Relaxed surfaces of Ge3Se6Bi2 (R-3m)

Miller indices refer to the conventional cell with roughly a = 4.0 Å, c = 58.3 Å. A slab's termination, or an adsorbate's site, needn't be the most stable one. Unless it was free, the lattice is the bulk crystal's, which may come from another functional.

A (0001) slab (2 Bi, 3 Ge and 6 Se atoms), relaxed in r2SCAN+rVV10 with the first 5 atoms held:
11
Lattice="4.0413 0 0 -2.0207 3.4999 0 0 0 31.1647" pbc="T T F"
Ge 0 0 12.4
Se 2.021 1.167 13.996
Ge 0 2.333 15.582
Se 0 0 17.168
Ge 2.021 1.167 18.764
Se 0 0 7.237
Bi 2.021 1.167 8.831
Se 0 2.333 10.846
Se 0 2.333 20.318
Bi 0 0 22.333
Se 2.021 1.167 23.927
